Relaxed point defects in Cd2Si2AsP3 (C2)

Each is one defect in a periodic cell, named by the atoms that it adds and removes. Nearby atoms may have rearranged, and its site needn't be the most stable one. Unless it was free, the lattice is the bulk crystal's, which may come from another functional.

One P vacancy (As6Cd12P17Si12, charge +3), relaxed in r2SCAN:
47
Lattice="3.2867 -8.5943 5.0841 3.2867 8.5943 5.0841 -5.435 0 10.1797" pbc="T T T"
P 1.054 -1.515 3.553
P 1.146 4.242 3.608
Cd -0.818 0.055 4.478
As 3.282 1.115 5.112
As 3.299 6.906 5.127
Cd 1.303 -2.841 5.793
Cd 1.342 2.822 5.773
P -0.54 1.357 6.65
Si 3.786 5.584 7.012
Si 3.374 -5.344 7.066
Si 3.786 -0.074 7.086
P 1.942 -6.903 7.639
P 1.913 4.502 7.607
P 1.947 -1.235 7.654
Si 0.04 -5.813 8.224
Si 0.083 -0.122 8.23
Si 0.111 5.712 8.196
P -1.552 -1.61 8.649
P 4.348 1.372 8.703
Cd -3.543 -0.223 9.203
Cd 2.375 2.812 9.478
Cd 2.449 -2.839 9.585
As 0.597 -4.612 10.161
As 0.464 1.095 10.201
As 0.592 6.887 10.17
Cd -1.065 3.1 10.674
Cd -1.352 -3.005 10.792
Cd 4.717 0.053 10.833
P 2.732 4.165 11.632
P 2.813 -1.423 11.677
Si 1.061 -5.797 12.122
Si 1.067 5.607 12.085
Si 1.107 -0.05 12.154
P -0.778 -1.246 12.558
P -0.817 4.505 12.736
P -0.773 -6.896 12.808
Si -2.699 -5.834 13.313
Si -2.634 5.713 13.307
P 1.651 -4.255 13.669
Si -2.431 -0.537 13.727
P 1.659 1.365 13.799
Cd -0.191 -2.761 14.603
Cd -0.273 2.828 14.571
As -2.119 -4.485 15.167
Cd 2.028 0.036 15.969
P 0.022 4.17 16.746
P 0.066 -1.442 16.775

One P vacancy (As6Cd12P17Si12, charge -3), loosely relaxed in r2SCAN:
47
Lattice="3.2867 -8.5943 5.0841 3.2867 8.5943 5.0841 -5.435 0 10.1797" pbc="T T T"
P 1.155 -1.53 3.605
P 1.186 4.296 3.585
Cd -0.784 0.298 3.815
As 3.261 1.108 5.129
As 3.225 7.001 5.14
As 3.257 -4.763 5.272
Cd 1.4 -2.934 5.748
Cd 1.361 2.899 5.741
P -0.582 1.31 6.438
Si 3.808 5.687 7.01
Si 3.794 -0.083 7.102
Si 3.657 -6.027 7.377
P 1.93 -1.244 7.629
P 1.929 4.553 7.625
Si 0.202 -6.004 7.883
Si 0.064 -0.08 8.144
Si 0.05 5.688 8.237
P -1.616 4.206 8.648
P -1.639 -1.465 8.666
P 4.44 1.306 8.808
Cd 2.461 -2.943 9.507
Cd 2.498 2.895 9.505
Cd -3.526 0.063 9.602
As 0.577 -4.746 9.996
As 0.592 1.11 10.123
As 0.634 7.004 10.107
Cd -1.255 -2.969 10.77
Cd -1.26 2.861 10.84
Cd 4.66 0.294 11.417
P 2.716 -1.528 11.642
P 2.673 4.302 11.655
P -3.156 1.407 11.778
Si 1.064 -5.812 12.042
Si 1.025 -0.13 12.113
Si 1.018 5.743 12.057
P -0.789 -6.932 12.718
P -0.782 -1.31 12.723
P -0.785 4.576 12.713
Si -2.592 -0.13 13.315
Si -2.646 -5.813 13.388
Si -2.594 5.738 13.37
P 1.588 1.408 13.653
Cd -0.314 2.854 14.587
Cd -0.334 -2.987 14.675
Cd 1.953 0.064 15.833
P 0.065 -1.468 16.763
P 0.037 4.202 16.78

One P vacancy (As6Cd12P17Si12, charge +1), relaxed in r2SCAN:
47
Lattice="3.2867 -8.5943 5.0841 3.2867 8.5943 5.0841 -5.435 0 10.1797" pbc="T T T"
P 1.141 -1.506 3.573
P 1.111 4.241 3.577
Cd -0.801 -0.046 4.451
As 3.239 1.163 5.066
As 3.264 6.899 5.126
Cd 1.399 -2.868 5.776
Cd 1.4 2.889 5.766
P -0.522 1.363 6.609
Si 3.764 -0.074 7.014
Si 3.855 -5.839 7.067
Si 3.789 5.638 7.05
P 1.936 -1.224 7.649
P 1.918 4.533 7.643
P 1.999 -6.963 7.669
Si 0.106 -5.829 8.221
Si 0.068 -0.098 8.214
Si 0.083 5.704 8.218
P -1.562 -1.595 8.666
P 4.366 1.367 8.653
Cd -3.555 -0.188 9.298
Cd 2.452 -2.872 9.549
Cd 2.415 2.829 9.495
As 0.57 -4.605 10.173
As 0.475 1.13 10.182
As 0.562 6.87 10.203
Cd -1.196 3.027 10.722
Cd 4.668 0.057 10.848
Cd -1.294 -2.882 10.901
P 2.75 -1.454 11.672
P 2.781 4.182 11.659
Si 1.072 -5.812 12.12
Si 1.029 -0.066 12.141
Si 1.071 5.585 12.106
P -0.852 -1.148 12.708
P -0.768 -6.927 12.782
P -0.812 4.48 12.754
Si -2.736 0.034 13.238
Si -2.653 -5.805 13.342
Si -2.644 5.679 13.316
P 1.619 -4.274 13.689
P 1.684 1.369 13.763
Cd -0.322 -2.812 14.591
Cd -0.259 2.822 14.636
As -2.118 -4.606 15.294
Cd 1.981 0.024 15.942
P 0.046 -1.471 16.761
P 0.05 4.218 16.779

One P vacancy (As6Cd12P17Si12, charge -1), loosely relaxed in r2SCAN:
47
Lattice="3.2867 -8.5943 5.0841 3.2867 8.5943 5.0841 -5.435 0 10.1797" pbc="T T T"
Si 0.607 2.522 2.188
P 1.061 -1.443 3.58
P 1.164 4.234 3.601
Cd -0.581 0.63 3.891
As 3.255 1.099 5.108
As 3.137 7.024 5.173
As 3.236 -4.77 5.282
Cd 1.373 -2.907 5.726
Cd 1.393 2.884 5.781
P -0.56 1.332 6.491
Si 3.772 5.701 7.019
Si 3.784 -0.099 7.077
P 1.932 -1.264 7.627
P 1.928 4.541 7.627
Si 0.078 -0.097 8.165
Si 0.082 5.695 8.244
P -1.62 4.232 8.622
P -1.625 -1.485 8.661
P 4.417 1.332 8.75
Cd 2.466 -2.929 9.521
Cd 2.467 2.88 9.471
Cd -3.567 -0.007 9.554
As 0.595 -4.781 9.97
As 0.597 1.098 10.142
As 0.749 7.01 10.088
Cd -1.27 -3 10.725
Cd -1.198 2.918 10.818
Cd 4.45 0.541 11.31
P 2.779 -1.471 11.67
P -3.025 1.346 11.702
P 2.708 4.213 11.655
Si 1.063 -5.824 12.055
Si 0.981 -0.171 12.118
Si 1.07 5.72 12.068
P -0.787 -6.947 12.715
P -0.794 -1.405 12.716
P -0.786 4.613 12.725
Si 3.262 2.489 13.071
Si -2.565 -0.161 13.306
Si -2.638 -5.823 13.375
Si -2.638 5.739 13.371
P 1.45 1.327 13.729
Cd -0.371 2.906 14.619
Cd -0.319 -3.007 14.709
Cd 2.013 -0.023 15.876
P 0.058 -1.484 16.767
P 0.038 4.233 16.812

One P vacancy (As6Cd12P17Si12, charge +2, atomic moments summing to 0.4 μB), loosely relaxed in r2SCAN:
47
Lattice="3.2867 -8.5943 5.0841 3.2867 8.5943 5.0841 -5.435 0 10.1797" pbc="T T T"
P 1.06 -1.501 3.558
P 1.1 4.264 3.579
Cd -0.842 0.045 4.456
As 3.223 -4.492 5.046
As 3.269 1.148 5.108
As 3.279 6.909 5.123
Cd 1.355 2.882 5.74
Cd 1.301 -2.833 5.802
P -0.523 1.371 6.631
Si 3.702 -5.655 7.005
Si 3.786 5.606 7.015
Si 3.785 -0.078 7.066
P 1.972 -6.917 7.639
P 1.938 -1.218 7.648
P 1.914 4.521 7.623
Si 0.082 -5.819 8.219
Si 0.075 -0.1 8.224
Si 0.095 5.714 8.205
P -1.56 -1.59 8.657
P 4.368 1.378 8.679
Cd -3.56 -0.198 9.233
Cd 2.399 2.82 9.483
Cd 2.455 -2.845 9.553
As 0.592 -4.602 10.158
As 0.468 1.112 10.201
As 0.579 6.88 10.186
Cd -1.13 3.069 10.704
Cd -1.33 -2.962 10.819
Cd 4.693 0.063 10.851
P 2.74 4.171 11.647
P 2.784 -1.438 11.666
Si 1.069 -5.798 12.111
Si 1.066 5.603 12.098
Si 1.088 -0.053 12.156
P -0.757 -1.264 12.638
P -0.821 4.51 12.743
P -0.772 -6.897 12.785
Si -2.67 -5.799 13.333
Si -2.654 5.692 13.32
Si -2.496 -0.398 13.616
P 1.642 -4.271 13.677
P 1.676 1.372 13.79
Cd -0.259 -2.855 14.634
Cd -0.26 2.835 14.588
Cd 1.999 0.027 15.96
P 0.055 -1.463 16.766
P 0.031 4.192 16.751

One P vacancy (As6Cd12P17Si12, charge -2, atomic moments summing to 0.5 μB), loosely relaxed in r2SCAN:
47
Lattice="3.2867 -8.5943 5.0841 3.2867 8.5943 5.0841 -5.435 0 10.1797" pbc="T T T"
P 1.097 -1.482 3.595
P 1.189 4.266 3.596
Cd -0.675 0.506 3.811
As 3.248 1.096 5.124
As 3.168 7.019 5.159
As 3.243 -4.773 5.285
Cd 1.381 -2.923 5.736
Cd 1.369 2.888 5.766
P -0.577 1.314 6.451
Si 3.786 5.697 7.012
Si 3.789 -0.095 7.096
Si 3.845 -6.053 7.316
P 1.929 -1.261 7.629
P 1.928 4.545 7.627
Si 0.023 -6.053 7.944
Si 0.069 -0.089 8.149
Si 0.071 5.698 8.24
P -1.616 4.222 8.627
P -1.634 -1.475 8.662
P 4.434 1.309 8.792
Cd 2.467 -2.938 9.516
Cd 2.491 2.884 9.486
Cd -3.55 0.022 9.578
As 0.587 -4.767 9.98
As 0.603 1.097 10.129
As 0.703 7.021 10.09
Cd -1.266 -2.992 10.739
Cd -1.201 2.897 10.815
Cd 4.555 0.46 11.403
P 2.761 -1.491 11.652
P -3.048 1.366 11.734
P 2.673 4.263 11.653
Si 1.063 -5.824 12.046
Si 0.999 -0.162 12.112
Si 1.035 5.743 12.056
P -0.789 -6.943 12.717
P -0.786 -1.374 12.72
P -0.785 4.594 12.716
Si -2.573 -0.159 13.316
Si -2.643 -5.826 13.386
Si -2.607 5.744 13.373
P 1.478 1.363 13.695
Cd -0.372 2.888 14.615
Cd -0.324 -3.006 14.702
Cd 1.984 0.018 15.852
P 0.063 -1.476 16.767
P 0.036 4.219 16.805

One P vacancy (As6Cd12P17Si12, charge -4, atomic moments summing to 0.4 μB), loosely relaxed in r2SCAN:
47
Lattice="3.2867 -8.5943 5.0841 3.2867 8.5943 5.0841 -5.435 0 10.1797" pbc="T T T"
P 1.1 4.223 3.5
P 1.095 -1.495 3.559
Cd -0.863 0.328 3.97
As 3.266 1.115 5.065
As 3.216 6.968 5.117
As 3.228 -4.74 5.209
Cd 1.376 -2.905 5.705
Cd 1.362 2.902 5.676
P -0.552 1.338 6.534
Si 3.782 -0.074 7.041
Si 3.785 5.675 6.999
Si 3.18 -6.138 7.339
P 1.931 -1.234 7.628
P 1.929 4.512 7.623
Si 0.609 -6.065 7.927
Si 0.079 -0.069 8.201
Si 0.076 5.677 8.245
P -1.629 -1.476 8.665
P 4.413 1.332 8.708
P -1.608 4.222 8.69
Cd 2.515 -2.912 9.544
Cd -3.529 0.054 9.603
Cd 2.495 2.888 9.554
As 0.614 -4.704 10.061
As 0.647 6.964 10.133
As 0.582 1.12 10.185
Cd -1.237 -2.944 10.785
Cd -1.346 2.831 10.893
Cd 4.749 0.349 11.288
P 2.786 -1.485 11.687
P 2.762 4.238 11.718
P -3.312 1.427 11.762
Si 1.077 -5.785 12.09
Si 1.087 5.68 12.07
Si 1.072 -0.101 12.184
P -0.787 -6.924 12.717
P -0.776 -1.283 12.727
P -0.786 4.587 12.714
Si -2.632 -0.102 13.237
Si -2.659 -5.785 13.337
Si -2.666 5.678 13.368
P 1.735 1.431 13.673
Cd -0.242 2.828 14.537
Cd -0.354 -2.966 14.668
Cd 1.963 0.053 15.837
P 0.03 4.219 16.735
P 0.061 -1.478 16.767

One As vacancy (As5Cd12P18Si12, charge +3), relaxed in r2SCAN:
47
Lattice="3.2867 -8.5943 5.0841 3.2867 8.5943 5.0841 -5.435 0 10.1797" pbc="T T T"
Si 0.607 2.57 2.447
P 1.141 -1.549 3.549
Cd -0.814 -0.036 4.371
As 3.281 1.138 5.082
As 3.28 6.858 5.081
Cd 1.172 -2.666 5.791
Cd 1.372 2.832 5.782
P -0.56 1.347 6.558
Si 3.735 -0.099 7.015
Si 3.713 5.628 7.018
P 1.912 -6.926 7.538
P 1.89 4.497 7.628
P 1.915 -1.208 7.681
Si 0.056 -0.054 8.225
Si 0.047 5.648 8.23
Si 0.077 -5.806 8.254
P -1.628 -1.48 8.644
P 4.355 1.371 8.616
P 4.359 -4.27 8.698
P -1.652 4.202 8.675
Cd 2.428 2.867 9.498
Cd 2.404 -2.831 9.58
Cd -3.554 -0.058 9.565
As 0.565 -4.586 10.173
As 0.564 1.161 10.172
As 0.571 6.865 10.173
Cd -1.266 -2.827 10.769
Cd 4.69 -0.045 10.771
Cd -1.299 2.868 10.843
P -3.219 -4.27 11.642
P 2.769 -1.475 11.698
P -3.226 1.366 11.716
P 2.789 4.197 11.665
Si 1.059 -5.805 12.089
Si 1.081 -0.053 12.116
Si 1.09 5.643 12.113
P -0.78 -1.201 12.662
P -0.756 4.496 12.714
P -0.774 -6.923 12.811
Si -2.605 -0.098 13.328
Si -2.577 5.634 13.318
P 1.697 1.347 13.786
Cd -0.031 -2.66 14.55
Cd -0.239 2.83 14.562
Cd 1.959 -0.03 15.974
P 0 -1.539 16.788
Si 0.531 2.572 17.891

One As vacancy (As5Cd12P18Si12, charge -3), loosely relaxed in r2SCAN:
47
Lattice="3.2867 -8.5943 5.0841 3.2867 8.5943 5.0841 -5.435 0 10.1797" pbc="T T T"
P 1.248 -1.661 3.679
P 1.126 4.248 3.744
Cd -0.705 -0.123 4.464
As 3.272 1.097 5.114
As 3.238 6.968 5.063
Cd 2.017 -3.955 5.392
Cd 1.448 2.858 5.858
P -0.435 -4.37 6.645
P -0.524 1.368 6.604
Si 3.812 5.716 6.984
Si 3.634 -5.553 7.057
Si 3.711 -0.179 7.079
P 1.807 -1.359 7.422
P 1.958 -6.967 7.733
P 1.976 4.579 7.679
Si 0.109 -0.121 8.199
Si 0.086 5.687 8.228
Si 0.072 -5.849 8.278
P 4.468 1.449 8.518
P -1.671 -1.428 8.654
P -1.63 4.281 8.667
Cd 2.441 -2.789 9.455
Cd -3.598 0.125 9.53
Cd 2.569 2.859 9.522
As 0.576 -4.573 10.195
As 0.597 1.158 10.152
As 0.545 6.902 10.218
Cd 4.644 0.185 10.748
Cd -1.322 -2.789 10.804
Cd -1.345 2.858 10.822
P 2.771 -1.447 11.668
P -3.362 1.496 11.717
Si 1.053 -0.06 12.14
Si 1.098 5.632 12.14
Si 1.061 -5.798 12.151
P -0.791 -1.169 12.732
P -0.792 4.523 12.718
P -0.873 -6.77 12.775
Si -2.673 -0.047 13.299
Si -2.675 5.66 13.313
Si -2.545 -5.283 13.431
P 1.67 1.327 13.822
Cd -0.693 -3.273 14.416
Cd -0.301 2.817 14.579
Cd 1.843 -0.031 16.081
P 0.023 4.313 16.617
P -0.095 -1.665 16.658

One As vacancy (As5Cd12P18Si12, charge +1), loosely relaxed in r2SCAN:
47
Lattice="3.2867 -8.5943 5.0841 3.2867 8.5943 5.0841 -5.435 0 10.1797" pbc="T T T"
P 1.093 4.188 3.448
P 1.126 -1.52 3.575
Cd -0.808 0.008 4.405
As 3.28 1.169 5.083
As 3.285 6.826 5.082
Cd 1.35 2.866 5.701
Cd 1.311 -2.71 5.789
P -0.546 1.361 6.597
Si 3.719 -5.784 6.829
Si 3.799 -0.028 7.048
Si 3.764 5.612 7.039
P 1.935 -6.939 7.581
P 1.886 4.488 7.612
P 1.97 -1.182 7.685
Si 0.095 -5.825 8.216
Si 0.075 -0.076 8.235
Si 0.041 5.64 8.248
P -1.586 -1.541 8.655
P 4.415 1.355 8.74
P -1.685 4.218 8.704
Cd 2.504 -2.92 9.51
Cd -3.518 -0.075 9.481
Cd 2.465 2.84 9.482
As 0.567 -4.594 10.171
As 0.564 1.163 10.17
As 0.571 6.882 10.174
Cd -1.364 -2.917 10.834
Cd 4.657 -0.072 10.861
Cd -1.338 2.838 10.858
P -3.291 1.356 11.603
P 2.825 4.212 11.638
P 2.723 -1.538 11.684
Si 1.038 -5.821 12.127
Si 1.059 -0.074 12.102
Si 1.097 5.633 12.093
P -0.837 -1.175 12.655
P -0.752 4.485 12.729
P -0.798 -6.934 12.769
Si -2.667 -0.027 13.296
Si -2.628 5.614 13.3
Si -2.593 -5.783 13.506
P 1.68 1.359 13.745
Cd -0.158 -2.691 14.554
Cd -0.22 2.859 14.637
Cd 1.959 0.016 15.94
P 0.023 -1.508 16.772
P 0.044 4.188 16.885

One As vacancy (As5Cd12P18Si12, charge -1), loosely relaxed in r2SCAN:
47
Lattice="3.2867 -8.5943 5.0841 3.2867 8.5943 5.0841 -5.435 0 10.1797" pbc="T T T"
P 1.246 -1.686 3.711
P 1.171 4.246 3.757
Cd -0.686 -0.088 4.45
As 3.26 1.125 5.081
As 3.269 6.958 5.1
Cd 2.23 -3.973 5.315
Cd 1.396 2.832 5.869
P -0.328 -4.347 6.59
P -0.58 1.365 6.63
Si 3.676 -0.12 7.045
Si 3.769 5.694 7.024
Si 3.705 -5.543 7.07
P 1.841 -1.34 7.452
P 1.991 -6.928 7.709
P 1.908 4.563 7.681
Si 0.091 -5.843 8.236
Si 0.091 -0.132 8.207
Si 0.045 5.695 8.245
P 4.301 1.387 8.622
P -1.66 -1.481 8.654
Cd 2.462 -2.815 9.451
Cd -3.562 0.087 9.523
Cd 2.416 2.883 9.559
As 0.566 -4.576 10.173
As 0.542 1.131 10.158
As 0.566 6.93 10.192
Cd -1.385 -2.902 10.798
Cd 4.659 0.111 10.838
Cd -1.367 2.832 10.848
P 2.747 -1.478 11.662
P -3.365 1.472 11.706
Si 0.988 -5.795 12.136
Si 1.052 -0.073 12.11
Si 1.16 5.644 12.083
P -0.853 -1.176 12.65
P -0.748 4.539 12.661
P -0.913 -6.807 12.794
Si -2.837 -5.608 13.326
Si -2.723 -0.06 13.303
Si -2.612 5.65 13.37
P 1.604 -4.342 13.779
P 1.663 1.342 13.767
Cd -0.311 2.823 14.495
Cd -0.202 -2.697 14.581
Cd 1.933 0.052 16.021
P -0.082 4.226 16.609
P -0.006 -1.525 16.809

One As vacancy (As5Cd12P18Si12, charge +2, atomic moments summing to 0.4 μB), loosely relaxed in r2SCAN:
47
Lattice="3.2867 -8.5943 5.0841 3.2867 8.5943 5.0841 -5.435 0 10.1797" pbc="T T T"
P 1.139 -1.547 3.568
P 1.126 4.228 3.642
Cd -0.803 -0.005 4.394
As 3.285 1.139 5.081
As 3.261 6.868 5.089
Cd 1.22 -2.7 5.8
Cd 1.385 2.822 5.792
P -0.549 1.35 6.588
Si 3.736 -0.102 7.012
Si 3.705 5.639 7.028
Si 3.808 -5.777 7.104
P 1.947 -6.925 7.599
P 1.89 4.494 7.648
P 1.921 -1.215 7.696
Si 0.095 -5.833 8.238
Si 0.059 -0.064 8.246
Si 0.044 5.643 8.249
P 4.369 1.351 8.63
P -1.63 -1.487 8.655
P -1.666 4.202 8.694
Cd 2.45 2.858 9.506
Cd 2.5 -2.881 9.556
Cd -3.544 -0.052 9.585
As 0.58 -4.588 10.162
As 0.581 1.156 10.186
As 0.587 6.87 10.181
Cd -1.254 -2.84 10.782
Cd 4.682 -0.009 10.851
Cd -1.311 2.845 10.861
P -3.229 -4.276 11.647
P 2.757 -1.502 11.7
P -3.256 1.387 11.679
P 2.792 4.198 11.672
Si 1.06 -5.801 12.093
Si 1.078 -0.07 12.127
Si 1.086 5.642 12.119
P -0.806 -1.188 12.673
P -0.769 4.511 12.72
P -0.775 -6.935 12.792
Si -2.644 -0.061 13.305
Si -2.626 5.622 13.336
P 1.692 1.344 13.786
Cd -0.093 -2.687 14.56
Cd -0.243 2.834 14.551
Cd 1.955 -0.049 15.961
P -0.001 -1.54 16.79
Si 0.533 2.572 17.911

One As vacancy (As5Cd12P18Si12, charge -2, atomic moments summing to 0.4 μB), loosely relaxed in r2SCAN:
47
Lattice="3.2867 -8.5943 5.0841 3.2867 8.5943 5.0841 -5.435 0 10.1797" pbc="T T T"
P 1.232 -1.683 3.698
P 1.156 4.251 3.73
Cd -0.7 -0.113 4.473
As 3.249 1.12 5.084
As 3.258 6.957 5.094
Cd 2.441 -3.998 5.219
Cd 1.4 2.852 5.854
P -0.308 -4.319 6.61
P -0.572 1.379 6.631
Si 3.685 -0.144 7.038
Si 3.773 5.693 7.015
Si 3.664 -5.59 7.075
P 1.826 -1.332 7.445
P 1.967 -6.968 7.745
P 1.914 4.569 7.678
Si 0.083 -5.835 8.24
Si 0.099 -0.112 8.213
Si 0.041 5.698 8.241
P 4.308 1.384 8.591
P -1.656 -1.466 8.669
Cd 2.452 -2.805 9.445
Cd -3.572 0.089 9.528
Cd 2.467 2.912 9.571
As 0.568 -4.576 10.181
As 0.561 1.161 10.159
As 0.558 6.91 10.207
Cd -1.363 -2.871 10.829
Cd 4.659 0.128 10.823
Cd -1.373 2.852 10.831
P 2.747 -1.461 11.663
P -3.365 1.465 11.713
Si 1.048 -0.057 12.12
Si 1.158 5.635 12.106
Si 1.006 -5.775 12.156
P -0.819 -1.164 12.686
P -0.761 4.544 12.671
P -0.896 -6.798 12.792
Si -2.821 -5.614 13.314
Si -2.709 -0.071 13.298
Si -2.628 5.668 13.346
P 1.589 -4.3 13.78
P 1.66 1.353 13.784
Cd -0.328 2.819 14.498
Cd -0.448 -2.888 14.6
Cd 1.936 0.043 16.029
P -0.066 4.231 16.6
P 0.012 -1.517 16.775

One As vacancy (As5Cd12P18Si12, charge -4, atomic moments summing to 0.4 μB), loosely relaxed in r2SCAN:
47
Lattice="3.2867 -8.5943 5.0841 3.2867 8.5943 5.0841 -5.435 0 10.1797" pbc="T T T"
P 1.199 -1.599 3.635
P 1.102 4.221 3.654
Cd -0.749 -0.044 4.378
As 3.287 1.063 5.107
As 3.259 6.944 5.064
Cd 1.888 -3.548 5.546
Cd 1.459 2.853 5.782
P -0.518 1.363 6.573
Si 3.625 -5.456 6.829
Si 3.828 5.692 6.983
Si 3.707 -0.178 7.103
P 1.807 -1.37 7.445
P 1.963 -6.889 7.63
P 1.98 4.55 7.654
Si 0.072 -5.839 8.238
Si 0.09 -0.135 8.177
Si 0.091 5.653 8.224
P 4.49 1.406 8.521
P -1.676 -1.454 8.65
P -1.617 4.252 8.667
Cd 2.454 -2.829 9.463
Cd -3.58 0.137 9.546
Cd 2.583 2.808 9.492
As 0.565 -4.584 10.182
As 0.593 1.12 10.151
As 0.547 6.902 10.195
Cd 4.641 0.15 10.738
Cd -1.333 -2.804 10.826
Cd -1.362 2.818 10.835
P 2.781 -1.473 11.67
P -3.35 1.455 11.748
P 2.78 4.216 11.697
Si 1.06 -5.818 12.143
Si 1.054 -0.095 12.149
Si 1.061 5.625 12.127
P -0.811 4.507 12.727
P -0.868 -6.77 12.783
P -0.74 -1.246 12.789
Si -2.625 -0.084 13.27
Si -2.689 5.648 13.325
Si -2.458 -5.215 13.639
P 1.668 1.334 13.802
Cd -0.69 -3.316 14.57
Cd -0.29 2.838 14.642
Cd 1.861 -0.002 16.073
P -0.072 -1.644 16.682
P 0.06 4.281 16.724

One Cd vacancy (As6Cd11P18Si12, charge -2), loosely relaxed in r2SCAN:
47
Lattice="3.2867 -8.5943 5.0841 3.2867 8.5943 5.0841 -5.435 0 10.1797" pbc="T T T"
P 0.931 -1.389 3.508
P 1.097 4.241 3.557
As 3.22 -4.559 5.084
As 3.255 1.135 5.064
As 3.263 6.864 5.076
Cd 1.304 -2.75 5.639
Cd 1.268 2.777 5.727
P -0.65 1.252 6.479
Si 3.717 -5.815 7.03
Si 3.79 -0.075 7.023
Si 3.782 5.653 7.039
P 1.92 -1.2 7.617
P 1.908 4.483 7.577
P 2.002 -6.998 7.827
Si 0.141 -5.82 8.22
Si 0.044 -0.038 8.185
Si 0.116 5.675 8.286
P -1.613 -1.504 8.677
P 4.403 1.352 8.687
P -1.617 4.264 8.682
Cd 2.46 -2.852 9.511
Cd -3.557 -0.003 9.506
Cd 2.472 2.884 9.509
As 0.867 6.957 10.127
As 0.569 -4.58 10.195
As 0.575 1.141 10.169
Cd -1.32 -2.868 10.844
Cd -1.314 2.873 10.831
Cd 4.732 0.059 10.962
P 2.776 -1.498 11.694
P -3.254 1.399 11.664
P 2.779 4.238 11.691
Si 1.11 -5.82 12.139
Si 1.074 -0.08 12.13
Si 1.066 5.677 12.083
P -0.786 -6.921 12.711
P -0.803 -1.201 12.723
P -0.776 4.529 12.714
Si -2.643 -5.804 13.311
Si -2.708 -0.107 13.283
Si -2.641 5.656 13.294
P 1.688 1.373 13.756
Cd -0.285 -2.868 14.61
Cd -0.26 2.833 14.586
Cd 2.154 -0.061 15.888
P 0.095 -1.464 16.749
P 0.033 4.218 16.753

One Cd vacancy (As6Cd11P18Si12, charge -1, atomic moments summing to 0.5 μB), loosely relaxed in r2SCAN:
47
Lattice="3.2867 -8.5943 5.0841 3.2867 8.5943 5.0841 -5.435 0 10.1797" pbc="T T T"
P 0.968 -1.441 3.528
P 1.105 4.244 3.561
As 3.22 -4.561 5.083
As 3.267 1.147 5.069
As 3.255 6.874 5.068
Cd 1.324 -2.768 5.688
Cd 1.293 2.788 5.721
P -0.631 1.283 6.497
Si 3.729 -5.811 7.036
Si 3.797 -0.073 7.02
Si 3.754 5.641 7.02
P 1.933 -1.201 7.629
P 1.899 4.472 7.593
P 2.001 -7.011 7.793
Si 0.146 -5.83 8.237
Si 0.052 -0.05 8.186
Si 0.107 5.674 8.272
P -1.616 -1.497 8.675
P 4.4 1.358 8.677
P -1.617 4.265 8.69
Cd 2.469 -2.854 9.515
Cd -3.555 -0.003 9.51
Cd 2.473 2.876 9.519
As 0.85 6.948 10.134
As 0.57 -4.57 10.192
As 0.569 1.15 10.163
Cd -1.329 -2.869 10.831
Cd -1.318 2.866 10.832
Cd 4.705 0.044 10.929
P 2.754 -1.497 11.696
P -3.259 1.4 11.663
P 2.795 4.221 11.699
Si 1.098 -5.799 12.14
Si 1.054 -0.079 12.127
Si 1.091 5.667 12.095
P -0.783 -6.917 12.72
P -0.825 -1.205 12.712
P -0.767 4.536 12.7
Si -2.651 -5.799 13.306
Si -2.71 -0.082 13.29
Si -2.634 5.656 13.289
P 1.687 1.368 13.753
Cd -0.289 -2.863 14.599
Cd -0.249 2.84 14.578
Cd 2.129 -0.038 15.895
P 0.097 -1.471 16.742
P 0.025 4.227 16.75

One Si vacancy (As6Cd12P18Si11, charge -4), loosely relaxed in r2SCAN:
47
Lattice="3.2867 -8.5943 5.0841 3.2867 8.5943 5.0841 -5.435 0 10.1797" pbc="T T T"
P 1.116 -1.499 3.59
Cd -0.856 0.116 4.272
As 3.209 1.081 5.049
As 3.324 -4.862 5.254
Cd 1.373 2.988 5.562
Cd 1.547 -2.995 5.683
P -0.499 1.39 6.57
Si 3.777 -0.068 7.016
Si 3.782 5.689 7.027
P 1.972 -6.739 7.592
P 1.937 -1.242 7.614
P 1.935 4.507 7.615
Si 0.065 -5.923 8.233
Si 0.107 -0.076 8.193
Si 0.076 5.634 8.237
P 4.402 -4.374 8.449
P 4.413 1.389 8.625
P -1.616 -1.464 8.654
P -1.604 4.206 8.703
Cd 2.608 -2.929 9.487
Cd 2.503 2.87 9.536
Cd -3.437 0.126 9.654
As 0.578 -4.596 10.16
As 0.584 1.125 10.179
As 0.604 6.895 10.164
Cd -1.306 -2.877 10.818
Cd 4.721 0.123 10.931
Cd -1.42 2.772 10.926
P 2.784 -1.514 11.683
P 2.759 4.231 11.727
P -3.354 1.411 11.816
Si 1.071 -5.806 12.124
Si 1.06 -0.134 12.136
Si 1.059 5.654 12.123
P -0.791 -6.921 12.719
P -0.831 4.596 12.704
P -0.734 -1.317 12.768
Si -2.6 -0.106 13.188
Si -2.624 -5.691 13.336
Si -2.72 5.698 13.409
P 1.548 1.364 13.763
Cd -0.413 2.862 14.548
Cd -0.419 -3.028 14.683
As -2.1 6.971 15.293
Cd 1.959 0.005 15.925
P 0.006 4.24 16.691
P 0.044 -1.483 16.772
